Relaxed structures from a DFT study of interstitial H near the interface of Al2O3 on Si(001)

They can include metastable forms and reference structures, such as a clean host or a free molecule. Learned potentials proposed many of the starting structures, and made any amorphous part.

A periodic cell (Al54H5O93Si104, charge -1), relaxed in r2SCAN:
256
Lattice="10.8885 0 0 0 10.8885 0 0.0498 0.3116 31.9149" pbc="T T T"
O 1.345 4.217 0.074
O 3.947 7.155 0.106
O 9.463 1.6 0.203
Si 0.141 5.286 0.519
Si 5.045 5.993 0.505
Si 10.577 0.491 0.627
Si 8.191 2.592 0.598
Si 5.921 10.409 0.58
Si 2.481 3.182 0.69
Si 2.935 8.288 0.748
Si 7.675 8.772 0.692
Si 1.298 6.952 1.812
Si 6.719 1.363 1.899
Si 1.344 1.544 1.935
Si 9.451 4.18 1.875
Si 4.042 4.366 1.934
Si 6.721 6.997 1.877
Si 9.469 9.698 1.872
Si 4.221 9.67 2.06
Si 2.749 0.173 3.246
Si 5.4 2.868 3.18
Si 8.128 5.606 3.182
Si 10.855 8.311 3.186
Si 8.152 0.153 3.326
Si 10.821 2.873 3.301
Si 2.65 5.663 3.295
Si 5.473 8.277 3.418
Si 4.061 1.556 4.619
Si 6.783 4.225 4.556
Si 1.32 4.251 4.63
Si 9.489 6.967 4.577
Si 1.349 9.675 4.562
Si 9.506 1.512 4.673
Si 4.038 6.951 4.688
Si 6.835 9.666 4.71
Si 10.896 0.137 5.966
Si 5.433 0.179 5.985
Si 2.693 2.892 5.984
Si 8.136 2.897 5.977
Si 5.431 5.567 5.967
Si 10.856 5.62 5.969
Si 2.691 8.343 5.987
Si 8.188 8.3 6.024
Si 1.352 1.505 7.341
Si 4.077 4.231 7.337
Si 9.512 4.249 7.337
Si 6.796 6.931 7.343
Si 1.346 6.969 7.344
Si 4.068 9.691 7.341
Si 9.557 9.678 7.35
Si 6.8 1.529 7.356
Si 2.713 0.149 8.707
Si 8.189 0.155 8.695
Si 5.435 2.892 8.703
Si 10.873 2.871 8.694
Si 2.732 5.602 8.689
Si 8.169 5.597 8.711
Si 0.013 8.334 8.714
Si 5.441 8.318 8.691
Si 4.086 1.512 10.038
Si 1.366 4.234 10.036
Si 6.83 9.672 10.046
Si 9.532 1.51 10.093
Si 6.816 4.233 10.067
Si 4.1 6.946 10.071
Si 9.532 6.984 10.052
Si 1.363 9.679 10.093
Si 5.49 0.184 11.372
Si 2.719 2.853 11.387
Si 8.144 2.862 11.443
Si 5.511 5.618 11.441
Si 10.902 5.621 11.374
Si 2.734 8.303 11.424
Si 8.184 8.324 11.44
Si 10.891 0.145 11.475
Si 4.149 4.174 12.692
Si 9.514 4.291 12.709
Si 4.158 9.692 12.682
Si 1.386 1.518 12.809
Si 6.806 1.485 12.845
Si 1.362 6.938 12.783
Si 6.883 6.967 12.858
Si 9.502 9.681 12.852
Si 10.828 2.942 14.049
Si 2.814 5.523 13.997
Si 5.513 8.429 14.105
Si 2.839 10.999 14.076
Si 5.434 2.866 14.181
Si 8.255 5.569 14.232
Si 10.869 8.285 14.171
Si 8.133 0.145 14.276
Si 1.439 4.189 15.344
Si 4.144 6.968 15.255
Si 1.426 9.679 15.389
Si 9.495 1.651 15.511
Si 4.094 1.474 15.58
Si 6.822 4.19 15.556
Si 9.595 6.938 15.673
Si 6.754 9.683 15.724
Si 0.449 0.611 16.435
Si 2.15 2.293 16.581
Si 2.681 8.139 16.619
Si 0.529 5.808 16.73
Si 5.683 5.908 16.651
Si 7.976 2.715 17.046
Si 7.981 8.097 17.012
Si 5.595 0.435 17.121
O 1.578 7.02 17.169
O 6.855 6.905 17.288
O 6.985 1.372 17.519
H 4.878 5.382 17.77
O 3.63 8.709 17.784
H 0.123 0.347 17.864
O 2.194 2.377 18.243
O 0.468 5.019 18.156
O 8.567 8.759 18.355
O 8.369 3.323 18.463
O 5.204 0.383 18.757
Al 1.658 0.877 19.296
Al 1.043 3.651 19.277
O 1.555 10.055 19.261
Al 7.073 0.866 19.419
Al 3.794 8.266 19.446
O 8.837 0.594 19.601
O 2.492 4.687 19.631
O 5.488 7.609 19.592
Al 1.202 6.087 19.696
O 0.39 2.05 19.75
O 5.411 4.717 19.801
O 7.978 5.577 19.836
Al 8.717 9.599 19.914
Al 6.315 6.133 20.02
O 10.749 7.267 20.015
O 2.306 7.494 19.995
Al 7.746 3.744 20.153
O 6.647 2.299 20.296
Al 0.92 8.81 20.345
O 6.977 10.125 20.277
Al 4.458 0.225 20.457
O 2.912 1.067 20.547
O 0.174 4.783 20.482
Al 3.926 4.432 20.59
Al 9.876 1.547 20.674
Al 9.244 6.544 20.66
O 4.33 9.405 20.695
O 10.239 9.66 20.808
Al 6.073 8.709 20.947
O 8.199 8.067 21.039
O 9.154 3.095 21.173
O 4.19 3.029 21.645
O 6.21 6.607 21.762
O 5.342 0.719 21.908
Al 2.74 2.029 22.035
O 7.015 4.04 22.028
O 3.524 5.539 21.999
O 10.594 0.909 22.138
Al 5.929 2.494 22.061
O 1.587 3.365 22.15
Al 10.629 4.41 22.142
O 1.447 9.238 22.115
O 9.19 5.655 22.215
Al 10.686 10.017 22.542
O 6.288 9.13 22.696
Al 4.783 6.465 22.76
Al 8.3 8.396 22.824
O 7.488 1.651 22.874
Al 6.776 10.922 22.897
Al 8.445 3.111 22.971
Al 2.287 4.737 22.982
O 0.834 5.692 23.019
Al 7.344 5.544 23.053
O 10.087 8.306 23.181
O 2.079 1.064 23.342
O 4.078 7.938 23.279
O 8.416 10.142 23.288
Al 2.537 8.776 23.38
O 10.211 3.18 23.45
Al 0.322 1.683 23.718
O 7.729 7.123 23.889
O 5.433 2.732 23.963
O 5.597 5.549 23.985
Al 0.133 7.026 23.966
Al 5.084 9.2 24.233
O 8.089 4.367 24.268
O 10.74 10.803 24.343
O 3.059 4.137 24.427
O 3.349 9.894 24.516
O 5.876 10.821 24.482
O 1.576 7.897 24.588
Al 4.844 4.188 24.703
Al 9.151 10.289 24.907
Al 2.296 0.455 25.057
Al 5.215 1.412 25.076
O 1.11 2.051 25.427
O 10.414 6.171 25.362
O 3.562 1.586 25.584
H 9.255 2.287 25.627
Al 9.029 5.066 25.556
Al 7.451 7.592 25.565
O 5.812 8.307 25.624
O 8.712 8.804 25.767
Al 2.469 3.149 25.887
Al 2.081 8.368 26.253
O 8.407 11.128 26.281
O 7.806 6.053 26.387
O 1.624 10.178 26.403
O 4.622 4.252 26.469
O 5.932 1.879 26.616
O 2.027 4.875 26.745
O 3.561 7.43 26.721
O 10.012 4.345 26.868
Al 0.39 5.739 27.004
Al 9.725 2.645 27.097
Al 3.759 5.718 27.211
Al 7.376 1.217 27.277
O 0.917 7.508 27.262
Al 5.268 8.093 27.407
Al 8.281 9.637 27.421
O 2.917 2.782 27.687
Al 4.875 2.808 27.743
Al 0.531 10.811 27.668
O 7.253 8.196 27.778
O 10.049 9.686 27.945
O 8.185 2.534 28.032
O 10.733 1.529 28.08
O 5.509 6.387 28.06
Al 7.8 6.528 28.1
O 4.731 9.386 28.382
O 7.125 10.794 28.408
O 9.568 6.826 28.451
Al 10.729 8.107 28.541
Al 2.024 4.181 28.686
O 0.613 5.199 28.774
O 4.508 1.301 28.857
Al 2.778 1.51 28.949
O 5.89 3.673 28.927
O 3.513 5.1 28.922
O 1.82 10.924 28.953
Al 5.486 10.683 29.204
O 7.998 5.24 29.275
Al 5.236 5.247 29.421
Al 7.72 3.513 29.482
Al 9.887 5.302 29.602
O 1.66 2.705 29.746
Al 10.86 2.13 29.843
O 9.744 3.465 29.81
O 0.534 8.605 29.989
Al 1.3 10.028 30.427
O 0.236 0.577 30.925
O 5.6 10.817 30.933
O 5.587 5.699 31.023
O 10.245 6.034 31.146
O 7.426 3.171 31.164
H 8.089 8.706 31.207
H 3.322 2.858 31.515
O 2.464 9.73 31.627

A periodic cell (Al54H5O93Si104, charge +1), relaxed in r2SCAN:
256
Lattice="10.8885 0 0 0 10.8885 0 0.0498 0.3116 31.9149" pbc="T T T"
O 4.037 7.082 0.095
Si 0.248 5.295 0.508
Si 5.105 5.911 0.536
Si 6.004 10.429 0.481
Si 8.366 2.575 0.55
Si 7.733 8.759 0.629
Si 10.691 0.427 0.682
Si 2.567 3.19 0.681
Si 3.046 8.245 0.707
Si 6.863 1.332 1.838
Si 1.384 6.958 1.801
Si 6.806 6.97 1.833
Si 1.432 1.549 1.943
Si 9.571 4.166 1.859
Si 9.487 9.688 1.882
Si 4.101 4.336 1.983
Si 4.312 9.677 1.987
Si 2.842 0.154 3.223
Si 5.513 2.835 3.15
Si 8.209 5.588 3.154
Si 0.034 8.309 3.169
Si 8.203 0.133 3.346
Si 0.009 2.854 3.311
Si 2.706 5.657 3.31
Si 5.542 8.268 3.365
Si 6.859 4.215 4.538
Si 1.418 9.673 4.544
Si 4.154 1.534 4.596
Si 1.381 4.244 4.64
Si 9.558 6.953 4.56
Si 9.566 1.5 4.676
Si 4.106 6.959 4.669
Si 6.878 9.639 4.705
Si 5.493 5.56 5.945
Si 0.072 0.125 5.959
Si 5.488 0.156 5.988
Si 2.77 2.873 5.964
Si 8.194 2.889 5.976
Si 0.02 5.61 5.972
Si 2.748 8.337 5.978
Si 8.246 8.281 6.011
Si 1.414 1.498 7.331
Si 4.134 4.225 7.322
Si 9.56 4.244 7.341
Si 6.847 6.92 7.335
Si 1.398 6.964 7.339
Si 4.112 9.683 7.344
Si 9.608 9.666 7.338
Si 6.85 1.518 7.352
Si 2.756 0.14 8.711
Si 8.237 0.144 8.689
Si 0.035 2.86 8.686
Si 5.479 2.882 8.698
Si 2.779 5.589 8.679
Si 8.209 5.588 8.715
Si 0.056 8.323 8.712
Si 5.484 8.304 8.685
Si 4.123 1.509 10.04
Si 1.405 4.228 10.032
Si 6.867 9.666 10.039
Si 9.574 1.503 10.088
Si 6.85 4.225 10.069
Si 4.136 6.937 10.066
Si 9.567 6.981 10.056
Si 1.396 9.674 10.095
Si 5.525 0.175 11.37
Si 2.746 2.846 11.391
Si 8.18 2.853 11.443
Si 0.044 5.61 11.374
Si 5.538 5.608 11.442
Si 2.762 8.289 11.421
Si 8.209 8.32 11.444
Si 0.03 0.136 11.478
Si 4.166 4.175 12.697
Si 9.539 4.288 12.717
Si 4.183 9.681 12.675
Si 1.403 1.515 12.816
Si 6.836 1.48 12.844
Si 1.379 6.931 12.786
Si 6.901 6.962 12.861
Si 9.518 9.682 12.86
Si 2.825 5.518 14.008
Si 10.842 2.939 14.068
Si 5.523 8.417 14.111
Si 2.853 10.979 14.065
Si 5.456 2.861 14.173
Si 8.27 5.568 14.24
Si 10.87 8.27 14.173
Si 8.154 0.15 14.295
Si 4.141 6.97 15.273
Si 1.449 4.191 15.365
Si 1.427 9.665 15.376
Si 4.108 1.463 15.554
Si 9.499 1.666 15.55
Si 6.824 4.196 15.558
Si 9.591 6.939 15.702
Si 6.765 9.675 15.727
Si 0.469 0.608 16.42
Si 2.173 2.279 16.559
Si 2.658 8.131 16.628
Si 5.677 5.905 16.661
Si 0.517 5.797 16.759
Si 7.96 8.094 17.047
Si 5.592 0.426 17.096
Si 7.951 2.74 17.077
O 1.572 7.003 17.218
O 6.837 6.898 17.34
O 6.966 1.382 17.534
H 4.876 5.372 17.783
O 3.586 8.739 17.794
H 0.178 0.336 17.861
O 2.218 2.34 18.233
O 0.429 5.013 18.207
O 8.49 8.752 18.427
O 8.241 3.342 18.538
O 5.191 0.383 18.744
Al 1.145 3.62 19.208
Al 1.604 0.845 19.267
O 1.508 10.018 19.296
Al 7.022 0.903 19.409
O 2.595 4.69 19.494
Al 3.718 8.3 19.451
O 8.785 0.636 19.64
O 5.415 7.64 19.6
O 0.356 2.077 19.681
Al 1.207 6.058 19.678
O 5.531 4.663 19.855
O 7.93 5.646 19.852
Al 8.633 9.659 19.942
Al 6.275 6.205 19.993
O 2.262 7.479 20.013
Al 7.475 3.84 20.128
O 10.705 7.186 20.067
Al 0.86 8.766 20.349
Al 4.433 0.211 20.409
O 6.585 2.279 20.366
O 6.898 10.195 20.351
O 2.885 1.045 20.502
Al 3.948 4.424 20.538
Al 9.857 1.628 20.636
O 0.441 4.674 20.587
Al 9.113 6.692 20.671
O 4.277 9.41 20.717
O 10.162 9.595 20.798
Al 6.012 8.728 20.978
O 8.052 8.125 21.095
O 9.173 3.177 21.31
O 4.127 3.038 21.617
O 6.097 6.603 21.771
O 5.188 0.731 21.948
O 10.627 0.899 22.03
Al 10.41 4.483 22.032
O 3.387 5.472 21.976
Al 2.846 1.862 22.065
Al 5.825 2.482 22.087
O 6.929 4.051 22.061
O 1.363 9.186 22.114
O 9.093 5.725 22.195
O 1.496 3.015 22.413
Al 10.616 9.985 22.506
Al 4.632 6.448 22.733
O 6.215 9.122 22.752
O 7.355 1.653 22.916
Al 2.152 4.582 22.937
Al 8.187 8.44 22.903
Al 6.656 10.913 22.906
Al 8.268 3.112 22.971
O 0.662 5.499 23.107
Al 7.209 5.595 23.083
O 3.977 7.952 23.249
O 9.98 8.275 23.176
O 8.357 10.215 23.241
O 2.243 0.811 23.349
Al 2.418 8.748 23.408
Al 0.531 1.633 23.494
O 10.058 3.009 23.622
Al 10.886 6.961 23.949
O 5.302 2.726 23.967
O 5.484 5.551 23.966
O 7.647 7.141 23.978
O 10.755 10.793 24.223
O 8.021 4.367 24.279
Al 4.975 9.157 24.287
O 2.991 4.085 24.385
H 10.18 3.304 24.539
O 5.724 10.815 24.501
O 1.456 7.803 24.56
Al 4.734 4.199 24.699
O 3.199 9.7 24.767
Al 9.128 10.508 24.836
Al 2.212 0.408 25.134
Al 5.101 1.421 25.102
O 1.068 2.038 25.269
O 10.208 6.172 25.375
Al 8.812 5.111 25.638
O 3.473 1.568 25.723
Al 7.377 7.694 25.671
O 5.689 8.274 25.655
O 8.514 9.082 25.697
Al 2.325 3.165 25.855
O 8.581 0.684 26.143
Al 2.008 8.43 26.184
O 1.431 10.214 26.436
O 4.458 4.33 26.472
O 1.835 4.928 26.467
O 7.647 6.094 26.464
O 5.893 2.04 26.56
O 9.854 4.152 26.724
O 3.461 7.421 26.764
Al 0.29 5.748 26.896
Al 3.355 5.688 27.062
Al 7.373 1.388 27.17
O 0.802 7.515 27.167
Al 5.151 8.099 27.426
Al 8.218 9.74 27.383
O 2.697 2.902 27.74
Al 4.719 2.861 27.678
O 7.249 8.28 27.682
Al 0.407 10.848 27.756
O 9.928 9.711 27.942
Al 9.672 2.969 27.992
O 7.958 2.657 28.188
Al 7.588 6.588 28.199
O 7.053 10.892 28.186
O 10.608 1.506 28.333
O 5.637 6.551 28.29
O 4.675 9.441 28.356
O 9.439 6.859 28.489
Al 10.637 8.118 28.468
O 0.504 5.186 28.634
O 4.42 1.356 28.755
O 3.29 5.27 28.845
O 5.588 3.784 28.946
Al 1.891 4.174 28.944
O 1.798 10.927 28.929
Al 2.69 1.534 28.951
Al 5.451 10.759 29.11
O 7.957 5.222 29.3
Al 4.976 5.398 29.431
Al 7.265 3.638 29.541
Al 9.809 5.398 29.613
O 9.912 3.511 29.674
O 1.634 2.662 29.917
O 0.564 8.574 29.861
Al 10.829 2.055 30.196
Al 1.4 9.927 30.377
O 5.714 10.925 30.821
O 0.381 0.405 31.027
O 5.523 5.533 31.038
O 10.32 6.021 31.138
O 7.536 3.153 31.152
H 8.205 8.695 31.157
H 3.443 2.887 31.517
O 2.633 9.6 31.482
O 9.784 1.976 31.872
O 1.514 4.559 31.911

A periodic cell (Al54H5O93Si104, net moment 1 μB), relaxed in r2SCAN:
256
Lattice="10.8885 0 0 0 10.8885 0 0.0498 0.3116 31.9149" pbc="T T T"
O 1.337 4.226 0.078
O 3.931 7.164 0.106
O 9.435 1.595 0.239
Si 0.131 5.292 0.51
Si 5.031 6.002 0.497
Si 10.566 0.496 0.619
Si 8.171 2.6 0.592
Si 5.911 10.414 0.575
Si 2.473 3.188 0.683
Si 2.919 8.297 0.743
Si 7.667 8.777 0.686
Si 1.283 6.958 1.811
Si 6.699 1.374 1.898
Si 1.334 1.552 1.927
Si 9.435 4.189 1.869
Si 4.028 4.376 1.932
Si 6.707 7.007 1.872
Si 9.458 9.703 1.868
Si 4.208 9.678 2.058
Si 2.734 0.181 3.24
Si 5.385 2.879 3.178
Si 8.113 5.616 3.176
Si 10.84 8.319 3.184
Si 8.137 0.163 3.318
Si 10.808 2.883 3.291
Si 2.634 5.672 3.293
Si 5.458 8.286 3.414
Si 4.051 1.559 4.612
Si 6.775 4.231 4.55
Si 1.31 4.253 4.623
Si 9.48 6.969 4.571
Si 1.34 9.678 4.556
Si 9.498 1.516 4.663
Si 4.029 6.955 4.684
Si 6.829 9.669 4.702
Si 10.885 0.143 5.961
Si 5.422 0.184 5.981
Si 2.683 2.897 5.98
Si 8.128 2.904 5.971
Si 5.423 5.572 5.964
Si 10.846 5.625 5.966
Si 8.178 8.306 6.021
Si 2.68 8.35 5.985
Si 1.349 1.503 7.333
Si 6.799 1.526 7.345
Si 4.074 4.229 7.329
Si 9.508 4.246 7.33
Si 6.792 6.93 7.335
Si 1.343 6.968 7.336
Si 4.066 9.69 7.334
Si 9.554 9.676 7.343
Si 2.708 0.151 8.706
Si 8.184 0.156 8.693
Si 5.43 2.891 8.698
Si 10.868 2.871 8.692
Si 2.727 5.603 8.686
Si 8.162 5.599 8.71
Si 5.438 8.319 8.689
Si 10.897 8.335 8.712
Si 4.09 1.507 10.031
Si 1.368 4.229 10.027
Si 9.533 6.978 10.045
Si 6.832 9.667 10.039
Si 9.534 1.504 10.085
Si 6.816 4.224 10.059
Si 4.102 6.941 10.063
Si 1.365 9.673 10.086
Si 5.49 0.18 11.372
Si 2.719 2.851 11.387
Si 8.144 2.858 11.443
Si 5.507 5.613 11.442
Si 10.902 5.616 11.371
Si 2.736 8.3 11.424
Si 8.185 8.321 11.44
Si 10.89 0.14 11.473
Si 4.152 4.164 12.691
Si 9.519 4.283 12.702
Si 4.162 9.684 12.679
Si 1.39 1.51 12.801
Si 6.808 1.48 12.838
Si 1.364 6.93 12.775
Si 9.503 9.677 12.847
Si 6.886 6.957 12.85
Si 2.812 5.517 14.004
Si 10.829 2.934 14.051
Si 5.517 8.424 14.109
Si 2.842 10.994 14.078
Si 5.436 2.859 14.187
Si 8.258 5.561 14.232
Si 10.872 8.278 14.169
Si 8.134 0.141 14.277
Si 1.443 4.173 15.343
Si 4.152 6.958 15.251
Si 1.427 9.673 15.381
Si 9.496 1.642 15.507
Si 4.096 1.466 15.58
Si 6.828 4.182 15.551
Si 9.599 6.93 15.664
Si 6.758 9.682 15.723
Si 0.444 0.595 16.442
Si 2.149 2.279 16.591
Si 2.687 8.136 16.62
Si 0.533 5.799 16.734
Si 5.688 5.901 16.654
Si 7.989 8.095 17.016
Si 5.597 0.433 17.134
Si 7.979 2.708 17.053
O 1.58 7.016 17.145
O 6.863 6.903 17.268
O 6.986 1.371 17.518
H 4.892 5.371 17.776
O 3.638 8.705 17.778
H 0.103 0.323 17.863
O 2.205 2.366 18.247
O 0.474 5.012 18.152
O 8.581 8.757 18.349
O 8.377 3.328 18.459
O 5.201 0.381 18.76
O 1.563 10.053 19.25
Al 1.669 0.874 19.314
Al 1.044 3.65 19.29
Al 7.078 0.863 19.434
Al 3.808 8.261 19.444
O 8.842 0.594 19.601
O 2.493 4.686 19.63
O 5.503 7.609 19.576
O 0.394 2.045 19.746
Al 1.21 6.086 19.712
O 5.407 4.721 19.795
O 7.981 5.579 19.832
Al 8.724 9.598 19.916
Al 6.317 6.13 20.023
O 10.757 7.267 20.015
O 2.314 7.493 19.983
Al 7.755 3.747 20.16
O 6.652 2.304 20.291
Al 0.929 8.812 20.344
O 6.981 10.117 20.265
Al 4.462 0.217 20.469
O 0.172 4.784 20.48
O 2.919 1.061 20.561
Al 3.928 4.432 20.593
Al 9.881 1.544 20.679
Al 9.25 6.545 20.662
O 4.34 9.395 20.695
O 10.249 9.664 20.803
O 8.209 8.07 21.038
Al 6.086 8.697 20.95
O 9.16 3.093 21.171
O 4.198 3.029 21.644
O 6.209 6.623 21.756
O 5.356 0.718 21.906
Al 2.747 2.035 22.043
O 7.021 4.045 22.023
O 3.528 5.544 21.997
O 10.601 0.909 22.14
Al 5.936 2.497 22.063
O 1.598 3.375 22.137
Al 10.636 4.415 22.146
O 1.457 9.239 22.111
O 9.194 5.655 22.213
Al 10.693 10.016 22.544
O 6.301 9.134 22.696
Al 4.787 6.469 22.76
Al 8.306 8.4 22.826
O 7.496 1.655 22.87
Al 6.786 10.925 22.903
Al 8.455 3.113 22.972
Al 2.293 4.744 22.983
O 0.84 5.698 23.016
Al 7.35 5.546 23.056
O 10.095 8.307 23.177
O 2.081 1.074 23.346
O 4.085 7.942 23.281
O 8.428 10.148 23.287
O 10.222 3.182 23.446
Al 2.544 8.779 23.381
Al 0.323 1.681 23.725
O 7.736 7.125 23.888
O 5.439 2.732 23.961
O 5.605 5.547 23.977
Al 0.14 7.031 23.969
Al 5.091 9.203 24.234
O 8.096 4.369 24.267
O 10.75 10.802 24.346
O 3.064 4.139 24.425
O 3.358 9.902 24.509
O 5.886 10.824 24.485
O 1.583 7.901 24.591
Al 4.85 4.188 24.701
Al 9.158 10.294 24.91
Al 2.304 0.455 25.057
Al 5.22 1.413 25.076
O 1.109 2.054 25.433
O 10.419 6.177 25.364
O 3.567 1.59 25.582
H 9.258 2.285 25.593
Al 9.033 5.072 25.555
Al 7.457 7.595 25.564
O 5.818 8.309 25.625
O 8.716 8.809 25.766
Al 2.472 3.151 25.885
Al 2.088 8.365 26.259
O 8.422 11.133 26.287
O 7.809 6.056 26.384
O 1.635 10.177 26.403
O 4.629 4.255 26.467
O 5.937 1.88 26.616
O 2.031 4.877 26.746
O 3.57 7.429 26.723
O 10.018 4.341 26.86
Al 0.392 5.74 27.005
Al 9.734 2.637 27.061
Al 3.763 5.717 27.206
Al 7.381 1.219 27.278
O 0.924 7.507 27.27
Al 5.276 8.094 27.407
Al 8.288 9.639 27.422
O 2.922 2.784 27.684
Al 4.879 2.808 27.738
Al 0.535 10.811 27.658
O 7.259 8.201 27.779
O 10.056 9.686 27.946
O 8.201 2.538 28.018
O 10.741 1.533 28.063
O 5.529 6.388 28.063
Al 7.794 6.528 28.099
O 9.569 6.822 28.447
O 4.733 9.384 28.384
O 7.129 10.798 28.411
Al 10.73 8.105 28.545
Al 2.03 4.184 28.679
O 0.613 5.193 28.776
O 4.51 1.301 28.854
Al 2.781 1.509 28.942
O 5.897 3.67 28.923
O 3.521 5.102 28.919
O 1.814 10.927 28.955
Al 5.488 10.685 29.198
O 7.999 5.238 29.274
Al 5.245 5.244 29.416
Al 7.728 3.509 29.472
Al 9.884 5.3 29.595
O 1.667 2.707 29.744
Al 10.867 2.136 29.815
O 9.742 3.462 29.827
O 0.525 8.604 30.001
Al 1.284 10.035 30.423
O 0.217 0.59 30.918
O 5.59 10.818 30.932
O 5.578 5.7 31.024
O 10.233 6.039 31.142
O 7.414 3.168 31.156
H 8.082 8.709 31.203
H 3.321 2.869 31.513
O 2.439 9.747 31.639
